Relaxed structures from a DFT study of these cases:
- a single Au adatom on bare TiN(100)
- a 2-atom Au cluster on bare TiN(100)
- a 3-atom Au cluster on bare TiN(100)
- a 4-atom Au cluster on bare TiN(100)
- a 5-atom Au cluster on bare TiN(100)
- a 6-atom Au cluster on bare TiN(100)

They can include metastable forms and reference structures, such as a clean host or a free molecule. Learned potentials proposed many of the starting structures, and made any amorphous part.

A slab (AuN52Ti52), relaxed in r2SCAN+rVV10 with the first 52 atoms held:
105
Lattice="10.77 0 0 0 10.77 0 0 0 24.9" pbc="T T F"
N 0 0 2
Ti 2.071 0.414 2
N 4.142 0.828 2
Ti 6.214 1.243 2
N 8.285 1.657 2
Ti 10.356 2.071 2
N 1.657 2.485 2
Ti 3.728 2.9 2
N 5.799 3.314 2
Ti 7.87 3.728 2
N 9.942 4.142 2
Ti 1.243 4.556 2
N 3.314 4.971 2
Ti 5.385 5.385 2
N 7.456 5.799 2
Ti 9.527 6.214 2
N 0.828 6.628 2
Ti 2.9 7.042 2
N 4.971 7.456 2
Ti 7.042 7.87 2
N 9.113 8.285 2
Ti 0.414 8.699 2
N 2.485 9.113 2
Ti 4.556 9.527 2
N 6.628 9.942 2
Ti 8.699 10.356 2
Ti 0 0 4.112
N 2.071 0.414 4.112
Ti 4.142 0.828 4.112
N 6.214 1.243 4.112
Ti 8.285 1.657 4.112
N 10.356 2.071 4.112
Ti 1.657 2.485 4.112
N 3.728 2.9 4.112
Ti 5.799 3.314 4.112
N 7.87 3.728 4.112
Ti 9.942 4.142 4.112
N 1.243 4.556 4.112
Ti 3.314 4.971 4.112
N 5.385 5.385 4.112
Ti 7.456 5.799 4.112
N 9.527 6.214 4.112
Ti 0.828 6.628 4.112
N 2.9 7.042 4.112
Ti 4.971 7.456 4.112
N 7.042 7.87 4.112
Ti 9.113 8.285 4.112
N 0.414 8.699 4.112
Ti 2.485 9.113 4.112
N 4.556 9.527 4.112
Ti 6.628 9.942 4.112
N 8.699 10.356 4.112
Ti 2.071 0.414 6.23
N 4.143 0.83 6.241
Ti 6.214 1.249 6.227
N 8.284 1.659 6.242
Ti 10.353 2.072 6.23
N 1.655 2.486 6.241
Ti 3.728 2.902 6.23
N 5.8 3.316 6.245
Ti 7.867 3.748 6.226
N 9.939 4.143 6.245
Ti 1.236 4.557 6.227
N 3.317 4.972 6.242
Ti 5.406 5.389 6.226
Ti 9.507 6.21 6.226
N 0.826 6.627 6.242
Ti 2.906 7.041 6.227
N 4.973 7.456 6.245
Ti 7.046 7.849 6.226
N 9.113 8.283 6.245
Ti 0.414 8.696 6.23
N 2.487 9.112 6.241
Ti 4.559 9.527 6.23
N 6.629 9.939 6.241
Ti 8.698 10.349 6.227
N 10.769 10.768 6.241
N 7.457 5.799 6.263
Ti 4.145 0.831 8.239
Ti 8.284 1.655 8.236
Ti 1.655 2.488 8.239
Ti 5.803 3.321 8.248
Ti 9.934 4.146 8.247
Ti 3.312 4.971 8.235
Ti 0.831 6.627 8.236
Ti 4.978 7.453 8.249
Ti 9.109 8.278 8.248
Ti 2.488 9.111 8.239
Ti 6.628 9.944 8.235
Ti 10.768 10.768 8.239
N 7.874 3.712 8.347
N 5.367 5.381 8.344
N 9.543 6.217 8.348
N 7.039 7.888 8.345
N 2.071 0.414 8.391
N 6.214 1.243 8.389
N 10.355 2.069 8.391
N 3.725 2.901 8.391
N 1.242 4.557 8.389
Ti 7.456 5.799 8.422
N 2.9 7.041 8.39
N 0.417 8.698 8.391
N 4.558 9.53 8.391
N 8.698 10.355 8.39
Au 7.443 5.782 10.944

A slab (AuN52Ti52), relaxed in r2SCAN+rVV10 with the first 52 atoms held:
105
Lattice="10.77 0 0 0 10.77 0 0 0 24.9" pbc="T T F"
N 0 0 2
Ti 2.071 0.414 2
N 4.142 0.828 2
Ti 6.214 1.243 2
N 8.285 1.657 2
Ti 10.356 2.071 2
N 1.657 2.485 2
Ti 3.728 2.9 2
N 5.799 3.314 2
Ti 7.87 3.728 2
N 9.942 4.142 2
Ti 1.243 4.556 2
N 3.314 4.971 2
Ti 5.385 5.385 2
N 7.456 5.799 2
Ti 9.527 6.214 2
N 0.828 6.628 2
Ti 2.9 7.042 2
N 4.971 7.456 2
Ti 7.042 7.87 2
N 9.113 8.285 2
Ti 0.414 8.699 2
N 2.485 9.113 2
Ti 4.556 9.527 2
N 6.628 9.942 2
Ti 8.699 10.356 2
Ti 0 0 4.112
N 2.071 0.414 4.112
Ti 4.142 0.828 4.112
N 6.214 1.243 4.112
Ti 8.285 1.657 4.112
N 10.356 2.071 4.112
Ti 1.657 2.485 4.112
N 3.728 2.9 4.112
Ti 5.799 3.314 4.112
N 7.87 3.728 4.112
Ti 9.942 4.142 4.112
N 1.243 4.556 4.112
Ti 3.314 4.971 4.112
N 5.385 5.385 4.112
Ti 7.456 5.799 4.112
N 9.527 6.214 4.112
Ti 0.828 6.628 4.112
N 2.9 7.042 4.112
Ti 4.971 7.456 4.112
N 7.042 7.87 4.112
Ti 9.113 8.285 4.112
N 0.414 8.699 4.112
Ti 2.485 9.113 4.112
N 4.556 9.527 4.112
Ti 6.628 9.942 4.112
N 8.699 10.356 4.112
N 0.002 0.001 6.24
Ti 2.079 0.411 6.227
N 4.147 0.826 6.245
Ti 6.218 1.229 6.237
N 8.286 1.657 6.239
Ti 10.358 2.072 6.229
N 1.659 2.485 6.24
Ti 3.73 2.896 6.231
N 5.801 3.31 6.24
Ti 7.87 3.728 6.222
N 9.94 4.146 6.24
Ti 1.24 4.561 6.231
N 3.312 4.971 6.24
Ti 5.383 5.384 6.229
N 7.454 5.8 6.239
Ti 9.523 6.227 6.237
N 0.824 6.63 6.245
Ti 2.891 7.045 6.227
N 4.969 7.455 6.24
Ti 7.05 7.882 6.216
Ti 0.4 8.698 6.237
N 2.485 9.113 6.242
Ti 4.571 9.528 6.237
Ti 8.691 10.344 6.216
N 9.111 8.287 6.269
N 6.63 9.94 6.269
Ti 0.004 0.003 8.235
Ti 4.153 0.82 8.246
Ti 8.288 1.66 8.234
Ti 1.659 2.484 8.237
Ti 5.801 3.31 8.237
Ti 9.94 4.146 8.237
Ti 3.312 4.972 8.237
Ti 7.453 5.796 8.234
Ti 0.817 6.636 8.246
Ti 4.966 7.453 8.235
Ti 2.485 9.113 8.238
N 7.013 7.828 8.282
Ti 9.096 8.296 8.348
Ti 6.646 9.93 8.347
N 8.728 10.398 8.281
N 2.077 0.416 8.389
N 6.221 1.242 8.396
N 10.361 2.076 8.389
N 3.73 2.899 8.391
N 7.87 3.728 8.385
N 1.241 4.557 8.391
N 5.38 5.38 8.389
N 9.52 6.214 8.396
N 2.893 7.04 8.388
N 0.413 8.706 8.396
N 4.558 9.52 8.396
Au 7.879 9.113 10.725

A slab (AuN52Ti52), relaxed in RPBE with the first 52 atoms held:
105
Lattice="10.77 0 0 0 10.77 0 0 0 24.9" pbc="T T F"
N 0 0 2
Ti 2.071 0.414 2
N 4.142 0.828 2
Ti 6.214 1.243 2
N 8.285 1.657 2
Ti 10.356 2.071 2
N 1.657 2.485 2
Ti 3.728 2.9 2
N 5.799 3.314 2
Ti 7.87 3.728 2
N 9.942 4.142 2
Ti 1.243 4.556 2
N 3.314 4.971 2
Ti 5.385 5.385 2
N 7.456 5.799 2
Ti 9.527 6.214 2
N 0.828 6.628 2
Ti 2.9 7.042 2
N 4.971 7.456 2
Ti 7.042 7.87 2
N 9.113 8.285 2
Ti 0.414 8.699 2
N 2.485 9.113 2
Ti 4.556 9.527 2
N 6.628 9.942 2
Ti 8.699 10.356 2
Ti 0 0 4.112
N 2.071 0.414 4.112
Ti 4.142 0.828 4.112
N 6.214 1.243 4.112
Ti 8.285 1.657 4.112
N 10.356 2.071 4.112
Ti 1.657 2.485 4.112
N 3.728 2.9 4.112
Ti 5.799 3.314 4.112
N 7.87 3.728 4.112
Ti 9.942 4.142 4.112
N 1.243 4.556 4.112
Ti 3.314 4.971 4.112
N 5.385 5.385 4.112
Ti 7.456 5.799 4.112
N 9.527 6.214 4.112
Ti 0.828 6.628 4.112
N 2.9 7.042 4.112
Ti 4.971 7.456 4.112
N 7.042 7.87 4.112
Ti 9.113 8.285 4.112
N 0.414 8.699 4.112
Ti 2.485 9.113 4.112
N 4.556 9.527 4.112
Ti 6.628 9.942 4.112
N 8.699 10.356 4.112
Ti 2.071 0.414 6.277
N 4.143 0.83 6.279
Ti 6.214 1.249 6.274
N 8.283 1.66 6.279
Ti 10.353 2.072 6.277
N 1.656 2.486 6.28
Ti 3.729 2.902 6.277
N 5.8 3.316 6.284
Ti 7.867 3.749 6.275
N 9.939 4.143 6.284
Ti 1.237 4.557 6.274
N 3.317 4.972 6.279
Ti 5.406 5.389 6.275
N 7.456 5.799 6.304
Ti 9.506 6.21 6.275
N 0.825 6.627 6.279
Ti 2.905 7.041 6.274
N 4.973 7.455 6.284
Ti 7.046 7.849 6.275
N 9.112 8.282 6.284
Ti 0.413 8.696 6.277
N 2.487 9.112 6.28
Ti 4.559 9.527 6.277
N 6.629 9.938 6.279
Ti 8.698 10.35 6.274
N -0.001 10.769 6.28
Ti 4.144 0.831 8.306
Ti 8.285 1.653 8.301
Ti 1.655 2.487 8.306
Ti 5.802 3.319 8.317
Ti 9.936 4.145 8.317
Ti 3.31 4.971 8.301
Ti 0.833 6.628 8.301
Ti 4.976 7.454 8.317
Ti 9.11 8.28 8.317
Ti 2.488 9.111 8.306
Ti 6.628 9.946 8.301
Ti 10.768 10.768 8.306
N 7.874 3.713 8.435
N 5.37 5.382 8.434
N 9.542 6.217 8.434
N 7.039 7.886 8.434
N 2.071 0.414 8.48
N 6.214 1.244 8.477
N 10.355 2.069 8.479
N 3.726 2.901 8.479
N 1.242 4.557 8.477
Ti 7.456 5.799 8.52
N 2.901 7.041 8.477
N 0.417 8.698 8.479
N 4.558 9.53 8.479
N 8.698 10.355 8.477
Au 7.462 5.793 11.133

A slab (AuN52Ti52), relaxed in PBEsol with the first 52 atoms held:
105
Lattice="10.77 0 0 0 10.77 0 0 0 24.9" pbc="T T F"
N 0 0 2
Ti 2.071 0.414 2
N 4.142 0.828 2
Ti 6.214 1.243 2
N 8.285 1.657 2
Ti 10.356 2.071 2
N 1.657 2.485 2
Ti 3.728 2.9 2
N 5.799 3.314 2
Ti 7.87 3.728 2
N 9.942 4.142 2
Ti 1.243 4.556 2
N 3.314 4.971 2
Ti 5.385 5.385 2
N 7.456 5.799 2
Ti 9.527 6.214 2
N 0.828 6.628 2
Ti 2.9 7.042 2
N 4.971 7.456 2
Ti 7.042 7.87 2
N 9.113 8.285 2
Ti 0.414 8.699 2
N 2.485 9.113 2
Ti 4.556 9.527 2
N 6.628 9.942 2
Ti 8.699 10.356 2
Ti 0 0 4.112
N 2.071 0.414 4.112
Ti 4.142 0.828 4.112
N 6.214 1.243 4.112
Ti 8.285 1.657 4.112
N 10.356 2.071 4.112
Ti 1.657 2.485 4.112
N 3.728 2.9 4.112
Ti 5.799 3.314 4.112
N 7.87 3.728 4.112
Ti 9.942 4.142 4.112
N 1.243 4.556 4.112
Ti 3.314 4.971 4.112
N 5.385 5.385 4.112
Ti 7.456 5.799 4.112
N 9.527 6.214 4.112
Ti 0.828 6.628 4.112
N 2.9 7.042 4.112
Ti 4.971 7.456 4.112
N 7.042 7.87 4.112
Ti 9.113 8.285 4.112
N 0.414 8.699 4.112
Ti 2.485 9.113 4.112
N 4.556 9.527 4.112
Ti 6.628 9.942 4.112
N 8.699 10.356 4.112
Ti 2.071 0.414 6.209
N 4.143 0.83 6.221
Ti 6.214 1.249 6.207
N 8.284 1.66 6.221
Ti 10.354 2.072 6.209
N 1.656 2.486 6.221
Ti 3.729 2.902 6.209
N 5.8 3.316 6.226
Ti 7.866 3.749 6.207
N 9.939 4.143 6.226
Ti 1.237 4.557 6.207
N 3.317 4.972 6.221
Ti 5.406 5.389 6.207
N 7.456 5.799 6.242
Ti 9.507 6.209 6.206
N 0.826 6.627 6.22
Ti 2.905 7.042 6.207
N 4.973 7.456 6.226
Ti 7.046 7.85 6.206
N 9.113 8.282 6.226
Ti 0.414 8.697 6.21
N 2.487 9.112 6.221
Ti 4.559 9.527 6.209
N 6.629 9.939 6.22
Ti 8.698 10.35 6.207
N -0.001 10.769 6.221
Ti 4.144 0.831 8.201
Ti 8.284 1.654 8.197
Ti 1.654 2.487 8.201
Ti 5.803 3.321 8.212
Ti 9.935 4.146 8.212
Ti 3.311 4.971 8.198
Ti 0.83 6.627 8.197
Ti 4.978 7.452 8.212
Ti 9.109 8.278 8.213
Ti 2.488 9.111 8.201
Ti 6.628 9.943 8.197
Ti 10.768 10.768 8.201
N 7.874 3.709 8.321
N 5.366 5.381 8.32
N 9.548 6.217 8.315
N 7.037 7.891 8.315
N 2.071 0.414 8.358
N 6.213 1.244 8.355
N 10.355 2.068 8.357
N 3.725 2.9 8.357
N 1.242 4.556 8.355
Ti 7.457 5.8 8.367
N 2.9 7.042 8.355
N 0.417 8.698 8.357
N 4.557 9.53 8.357
N 8.698 10.355 8.356
Au 7.494 5.861 10.884

A slab (Au2N52Ti52), relaxed in r2SCAN+rVV10 with the first 52 atoms held:
106
Lattice="10.77 0 0 0 10.77 0 0 0 24.9" pbc="T T F"
N 0 0 2
Ti 2.071 0.414 2
N 4.142 0.828 2
Ti 6.214 1.243 2
N 8.285 1.657 2
Ti 10.356 2.071 2
N 1.657 2.485 2
Ti 3.728 2.9 2
N 5.799 3.314 2
Ti 7.87 3.728 2
N 9.942 4.142 2
Ti 1.243 4.556 2
N 3.314 4.971 2
Ti 5.385 5.385 2
N 7.456 5.799 2
Ti 9.527 6.214 2
N 0.828 6.628 2
Ti 2.9 7.042 2
N 4.971 7.456 2
Ti 7.042 7.87 2
N 9.113 8.285 2
Ti 0.414 8.699 2
N 2.485 9.113 2
Ti 4.556 9.527 2
N 6.628 9.942 2
Ti 8.699 10.356 2
Ti 0 0 4.112
N 2.071 0.414 4.112
Ti 4.142 0.828 4.112
N 6.214 1.243 4.112
Ti 8.285 1.657 4.112
N 10.356 2.071 4.112
Ti 1.657 2.485 4.112
N 3.728 2.9 4.112
Ti 5.799 3.314 4.112
N 7.87 3.728 4.112
Ti 9.942 4.142 4.112
N 1.243 4.556 4.112
Ti 3.314 4.971 4.112
N 5.385 5.385 4.112
Ti 7.456 5.799 4.112
N 9.527 6.214 4.112
Ti 0.828 6.628 4.112
N 2.9 7.042 4.112
Ti 4.971 7.456 4.112
N 7.042 7.87 4.112
Ti 9.113 8.285 4.112
N 0.414 8.699 4.112
Ti 2.485 9.113 4.112
N 4.556 9.527 4.112
Ti 6.628 9.942 4.112
N 8.699 10.356 4.112
N 0 0.003 6.245
Ti 2.076 0.421 6.214
Ti 6.196 1.239 6.233
N 8.284 1.657 6.241
Ti 10.376 2.078 6.226
Ti 3.708 2.885 6.234
N 5.793 3.308 6.246
Ti 7.872 3.726 6.229
N 9.943 4.144 6.246
Ti 1.248 4.549 6.225
N 3.313 4.969 6.248
Ti 5.382 5.377 6.231
N 7.457 5.797 6.242
Ti 9.532 6.216 6.233
N 0.831 6.63 6.246
Ti 2.898 7.05 6.23
N 4.971 7.453 6.243
Ti 7.043 7.868 6.23
N 9.118 8.288 6.242
Ti 0.432 8.707 6.236
Ti 4.54 9.529 6.221
N 6.626 9.941 6.24
Ti 8.701 10.358 6.223
N 4.139 0.825 6.269
N 1.655 2.49 6.261
N 2.486 9.115 6.275
Ti 0.007 0.012 8.248
N 2.034 0.431 8.232
Ti 8.281 1.654 8.234
Ti 5.793 3.301 8.243
Ti 9.947 4.142 8.249
Ti 7.457 5.795 8.24
Ti 0.833 6.64 8.247
Ti 4.974 7.454 8.243
Ti 9.117 8.291 8.239
Ti 6.626 9.941 8.235
Ti 4.12 0.809 8.338
N 10.334 2.074 8.348
Ti 3.312 4.967 8.25
N 4.598 9.502 8.292
N 6.209 1.236 8.395
Ti 1.65 2.502 8.409
N 3.74 2.903 8.354
N 7.87 3.726 8.388
N 1.239 4.571 8.358
N 5.389 5.378 8.389
N 9.528 6.217 8.39
N 2.906 7.044 8.391
N 7.047 7.867 8.389
N 0.415 8.705 8.393
Ti 2.501 9.108 8.375
N 8.699 10.358 8.383
Au 3.053 10.395 10.705
Au 1.79 2.137 10.929

A slab (Au2N52Ti52), relaxed in r2SCAN+rVV10 with the first 52 atoms held:
106
Lattice="10.77 0 0 0 10.77 0 0 0 24.9" pbc="T T F"
N 0 0 2
Ti 2.071 0.414 2
N 4.142 0.828 2
Ti 6.214 1.243 2
N 8.285 1.657 2
Ti 10.356 2.071 2
N 1.657 2.485 2
Ti 3.728 2.9 2
N 5.799 3.314 2
Ti 7.87 3.728 2
N 9.942 4.142 2
Ti 1.243 4.556 2
N 3.314 4.971 2
Ti 5.385 5.385 2
N 7.456 5.799 2
Ti 9.527 6.214 2
N 0.828 6.628 2
Ti 2.9 7.042 2
N 4.971 7.456 2
Ti 7.042 7.87 2
N 9.113 8.285 2
Ti 0.414 8.699 2
N 2.485 9.113 2
Ti 4.556 9.527 2
N 6.628 9.942 2
Ti 8.699 10.356 2
Ti 0 0 4.112
N 2.071 0.414 4.112
Ti 4.142 0.828 4.112
N 6.214 1.243 4.112
Ti 8.285 1.657 4.112
N 10.356 2.071 4.112
Ti 1.657 2.485 4.112
N 3.728 2.9 4.112
Ti 5.799 3.314 4.112
N 7.87 3.728 4.112
Ti 9.942 4.142 4.112
N 1.243 4.556 4.112
Ti 3.314 4.971 4.112
N 5.385 5.385 4.112
Ti 7.456 5.799 4.112
N 9.527 6.214 4.112
Ti 0.828 6.628 4.112
N 2.9 7.042 4.112
Ti 4.971 7.456 4.112
N 7.042 7.87 4.112
Ti 9.113 8.285 4.112
N 0.414 8.699 4.112
Ti 2.485 9.113 4.112
N 4.556 9.527 4.112
Ti 6.628 9.942 4.112
N 8.699 10.356 4.112
Ti 2.08 0.397 6.237
N 4.146 0.828 6.245
Ti 6.221 1.222 6.226
N 8.287 1.656 6.246
Ti 10.358 2.066 6.233
N 1.66 2.48 6.241
Ti 3.731 2.897 6.223
N 5.799 3.314 6.24
Ti 7.868 3.727 6.23
N 9.939 4.141 6.241
Ti 1.241 4.555 6.231
N 3.313 4.973 6.239
Ti 5.382 5.403 6.234
N 7.45 5.805 6.245
Ti 9.518 6.216 6.23
N 0.825 6.627 6.242
Ti 2.902 7.059 6.219
Ti 7.027 7.891 6.234
N 9.111 8.285 6.247
Ti 0.421 8.701 6.231
Ti 4.564 9.522 6.213
Ti 8.691 10.351 6.225
N 0.002 10.767 6.246
N 4.967 7.46 6.269
N 2.488 9.112 6.275
N 6.632 9.944 6.261
Ti 4.155 0.821 8.249
Ti 8.284 1.652 8.249
Ti 1.664 2.481 8.239
Ti 5.796 3.318 8.234
Ti 9.938 4.141 8.239
Ti 3.314 4.973 8.235
Ti 7.443 5.806 8.243
Ti 0.825 6.624 8.242
Ti 9.109 8.287 8.249
N 4.572 9.564 8.232
Ti 0.014 10.766 8.247
N 6.217 1.265 8.346
N 2.874 6.999 8.289
Ti 4.952 7.479 8.339
N 2.078 0.412 8.395
N 10.36 2.07 8.39
N 3.73 2.9 8.382
N 7.869 3.729 8.387
N 1.239 4.551 8.388
N 5.378 5.391 8.395
N 9.521 6.21 8.387
N 7.045 7.86 8.356
N 0.416 8.692 8.39
Ti 2.481 9.095 8.372
Ti 6.645 9.949 8.411
N 8.713 10.359 8.358
Au 3.773 8.507 10.704
Au 6.251 9.835 10.925

A slab (Au2N52Ti52), relaxed in r2SCAN+rVV10 with the first 52 atoms held:
106
Lattice="10.77 0 0 0 10.77 0 0 0 24.9" pbc="T T F"
N 0 0 2
Ti 2.071 0.414 2
N 4.142 0.828 2
Ti 6.214 1.243 2
N 8.285 1.657 2
Ti 10.356 2.071 2
N 1.657 2.485 2
Ti 3.728 2.9 2
N 5.799 3.314 2
Ti 7.87 3.728 2
N 9.942 4.142 2
Ti 1.243 4.556 2
N 3.314 4.971 2
Ti 5.385 5.385 2
N 7.456 5.799 2
Ti 9.527 6.214 2
N 0.828 6.628 2
Ti 2.9 7.042 2
N 4.971 7.456 2
Ti 7.042 7.87 2
N 9.113 8.285 2
Ti 0.414 8.699 2
N 2.485 9.113 2
Ti 4.556 9.527 2
N 6.628 9.942 2
Ti 8.699 10.356 2
Ti 0 0 4.112
N 2.071 0.414 4.112
Ti 4.142 0.828 4.112
N 6.214 1.243 4.112
Ti 8.285 1.657 4.112
N 10.356 2.071 4.112
Ti 1.657 2.485 4.112
N 3.728 2.9 4.112
Ti 5.799 3.314 4.112
N 7.87 3.728 4.112
Ti 9.942 4.142 4.112
N 1.243 4.556 4.112
Ti 3.314 4.971 4.112
N 5.385 5.385 4.112
Ti 7.456 5.799 4.112
N 9.527 6.214 4.112
Ti 0.828 6.628 4.112
N 2.9 7.042 4.112
Ti 4.971 7.456 4.112
N 7.042 7.87 4.112
Ti 9.113 8.285 4.112
N 0.414 8.699 4.112
Ti 2.485 9.113 4.112
N 4.556 9.527 4.112
Ti 6.628 9.942 4.112
N 8.699 10.356 4.112
N 0 0 6.24
Ti 2.071 0.416 6.225
N 4.142 0.829 6.24
Ti 6.213 1.243 6.227
N 8.285 1.657 6.24
Ti 10.357 2.072 6.224
N 1.657 2.485 6.238
Ti 3.727 2.899 6.225
N 5.798 3.314 6.239
Ti 7.87 3.729 6.228
N 9.942 4.143 6.24
Ti 1.243 4.555 6.225
N 3.314 4.97 6.24
Ti 5.387 5.388 6.231
N 7.456 5.8 6.249
Ti 9.524 6.216 6.231
N 0.829 6.627 6.24
Ti 2.901 7.042 6.229
N 4.971 7.457 6.248
Ti 7.042 7.871 6.215
Ti 0.414 8.699 6.226
N 2.485 9.114 6.239
Ti 4.56 9.526 6.231
Ti 8.697 10.352 6.231
N 9.113 8.284 6.252
N 6.628 9.942 6.251
Ti 10.768 0.008 8.238
Ti 4.134 0.827 8.238
Ti 8.29 1.668 8.238
Ti 1.657 2.485 8.236
Ti 5.794 3.302 8.238
Ti 9.949 4.143 8.238
Ti 3.314 4.963 8.238
Ti 0.84 6.622 8.238
Ti 2.474 9.118 8.238
Ti 7.46 5.748 8.253
Ti 4.921 7.451 8.252
N 7.035 7.865 8.342
Ti 9.168 8.29 8.258
Ti 6.621 9.995 8.256
N 2.071 0.417 8.388
N 6.212 1.243 8.399
N 10.359 2.071 8.388
N 3.725 2.9 8.388
N 7.872 3.727 8.399
N 1.243 4.553 8.389
N 5.38 5.378 8.378
N 9.535 6.208 8.375
N 2.898 7.04 8.399
N 0.414 8.701 8.398
N 4.549 9.532 8.376
N 8.704 10.364 8.373
Au 7.109 7.926 10.42
Au 7.208 8.006 12.895

A slab (Au2N52Ti52), relaxed in r2SCAN+rVV10 with the first 52 atoms held:
106
Lattice="10.77 0 0 0 10.77 0 0 0 24.9" pbc="T T F"
N 0 0 2
Ti 2.071 0.414 2
N 4.142 0.828 2
Ti 6.214 1.243 2
N 8.285 1.657 2
Ti 10.356 2.071 2
N 1.657 2.485 2
Ti 3.728 2.9 2
N 5.799 3.314 2
Ti 7.87 3.728 2
N 9.942 4.142 2
Ti 1.243 4.556 2
N 3.314 4.971 2
Ti 5.385 5.385 2
N 7.456 5.799 2
Ti 9.527 6.214 2
N 0.828 6.628 2
Ti 2.9 7.042 2
N 4.971 7.456 2
Ti 7.042 7.87 2
N 9.113 8.285 2
Ti 0.414 8.699 2
N 2.485 9.113 2
Ti 4.556 9.527 2
N 6.628 9.942 2
Ti 8.699 10.356 2
Ti 0 0 4.112
N 2.071 0.414 4.112
Ti 4.142 0.828 4.112
N 6.214 1.243 4.112
Ti 8.285 1.657 4.112
N 10.356 2.071 4.112
Ti 1.657 2.485 4.112
N 3.728 2.9 4.112
Ti 5.799 3.314 4.112
N 7.87 3.728 4.112
Ti 9.942 4.142 4.112
N 1.243 4.556 4.112
Ti 3.314 4.971 4.112
N 5.385 5.385 4.112
Ti 7.456 5.799 4.112
N 9.527 6.214 4.112
Ti 0.828 6.628 4.112
N 2.9 7.042 4.112
Ti 4.971 7.456 4.112
N 7.042 7.87 4.112
Ti 9.113 8.285 4.112
N 0.414 8.699 4.112
Ti 2.485 9.113 4.112
N 4.556 9.527 4.112
Ti 6.628 9.942 4.112
N 8.699 10.356 4.112
N 0.001 0 6.239
Ti 2.073 0.415 6.224
N 4.142 0.828 6.238
Ti 6.212 1.242 6.224
N 8.284 1.657 6.239
Ti 10.357 2.071 6.226
N 1.658 2.485 6.24
Ti 3.729 2.898 6.224
N 5.799 3.313 6.24
Ti 7.872 3.732 6.231
Ti 1.239 4.558 6.23
N 3.314 4.97 6.239
Ti 5.385 5.385 6.226
Ti 9.528 6.213 6.214
N 0.828 6.627 6.25
Ti 2.899 7.042 6.227
N 4.971 7.457 6.239
Ti 7.046 7.869 6.23
N 9.114 8.284 6.25
Ti 0.413 8.695 6.23
N 2.485 9.114 6.24
Ti 4.556 9.529 6.224
N 6.627 9.941 6.24
Ti 8.699 10.355 6.227
N 9.941 4.142 6.251
N 7.456 5.8 6.25
Ti 0.005 0.011 8.237
Ti 4.143 0.828 8.236
Ti 8.279 1.646 8.237
Ti 1.665 2.486 8.237
Ti 5.8 3.305 8.237
Ti 3.325 4.966 8.237
Ti 4.96 7.462 8.237
Ti 2.485 9.121 8.237
Ti 6.62 9.941 8.237
Ti 9.948 4.089 8.255
Ti 7.404 5.794 8.253
N 9.521 6.216 8.341
Ti 0.881 6.634 8.254
Ti 9.108 8.336 8.252
N 2.074 0.414 8.387
N 6.21 1.243 8.388
N 10.358 2.071 8.398
N 3.728 2.896 8.387
N 7.866 3.721 8.375
N 1.251 4.551 8.372
N 5.384 5.383 8.398
N 2.901 7.044 8.397
N 7.035 7.875 8.376
N 0.419 8.707 8.373
N 4.557 9.53 8.388
N 8.697 10.357 8.398
Au 9.61 6.2 10.418
Au 9.697 6.171 12.896

A slab (Au2N52Ti52), relaxed in RPBE with the first 52 atoms held:
106
Lattice="10.77 0 0 0 10.77 0 0 0 24.9" pbc="T T F"
N 0 0 2
Ti 2.071 0.414 2
N 4.142 0.828 2
Ti 6.214 1.243 2
N 8.285 1.657 2
Ti 10.356 2.071 2
N 1.657 2.485 2
Ti 3.728 2.9 2
N 5.799 3.314 2
Ti 7.87 3.728 2
N 9.942 4.142 2
Ti 1.243 4.556 2
N 3.314 4.971 2
Ti 5.385 5.385 2
N 7.456 5.799 2
Ti 9.527 6.214 2
N 0.828 6.628 2
Ti 2.9 7.042 2
N 4.971 7.456 2
Ti 7.042 7.87 2
N 9.113 8.285 2
Ti 0.414 8.699 2
N 2.485 9.113 2
Ti 4.556 9.527 2
N 6.628 9.942 2
Ti 8.699 10.356 2
Ti 0 0 4.112
N 2.071 0.414 4.112
Ti 4.142 0.828 4.112
N 6.214 1.243 4.112
Ti 8.285 1.657 4.112
N 10.356 2.071 4.112
Ti 1.657 2.485 4.112
N 3.728 2.9 4.112
Ti 5.799 3.314 4.112
N 7.87 3.728 4.112
Ti 9.942 4.142 4.112
N 1.243 4.556 4.112
Ti 3.314 4.971 4.112
N 5.385 5.385 4.112
Ti 7.456 5.799 4.112
N 9.527 6.214 4.112
Ti 0.828 6.628 4.112
N 2.9 7.042 4.112
Ti 4.971 7.456 4.112
N 7.042 7.87 4.112
Ti 9.113 8.285 4.112
N 0.414 8.699 4.112
Ti 2.485 9.113 4.112
N 4.556 9.527 4.112
Ti 6.628 9.942 4.112
N 8.699 10.356 4.112
N 0.001 0.003 6.284
Ti 2.075 0.42 6.261
N 4.138 0.825 6.308
Ti 6.198 1.24 6.279
N 8.286 1.657 6.278
Ti 10.377 2.078 6.274
N 1.656 2.488 6.304
Ti 3.707 2.887 6.283
N 5.794 3.309 6.283
Ti 7.872 3.726 6.276
N 9.943 4.144 6.285
Ti 1.248 4.547 6.273
N 3.313 4.969 6.286
Ti 5.381 5.378 6.277
N 7.457 5.798 6.28
Ti 9.533 6.216 6.28
N 0.832 6.629 6.285
Ti 2.897 7.05 6.278
N 4.971 7.454 6.282
Ti 7.043 7.869 6.277
N 9.118 8.287 6.279
Ti 0.433 8.707 6.283
N 2.486 9.115 6.315
Ti 4.537 9.527 6.268
N 6.625 9.94 6.277
Ti 8.703 10.358 6.269
Ti 0.006 0.009 8.318
N 2.044 0.429 8.321
Ti 8.28 1.654 8.299
Ti 5.798 3.303 8.309
Ti 9.944 4.142 8.317
Ti 3.314 4.967 8.318
Ti 7.457 5.797 8.307
Ti 0.831 6.64 8.315
Ti 4.974 7.452 8.312
Ti 9.116 8.29 8.305
Ti 6.629 9.942 8.3
Ti 4.119 0.808 8.398
N 10.335 2.073 8.43
N 3.737 2.901 8.445
N 1.239 4.569 8.446
N 4.592 9.508 8.382
N 6.21 1.236 8.481
Ti 1.651 2.502 8.505
N 7.87 3.726 8.476
N 5.389 5.378 8.476
N 9.528 6.217 8.479
N 2.905 7.042 8.477
N 7.046 7.868 8.477
N 0.413 8.703 8.477
Ti 2.502 9.108 8.47
N 8.699 10.357 8.47
Au 2.969 10.251 10.915
Au 1.715 2.156 11.109
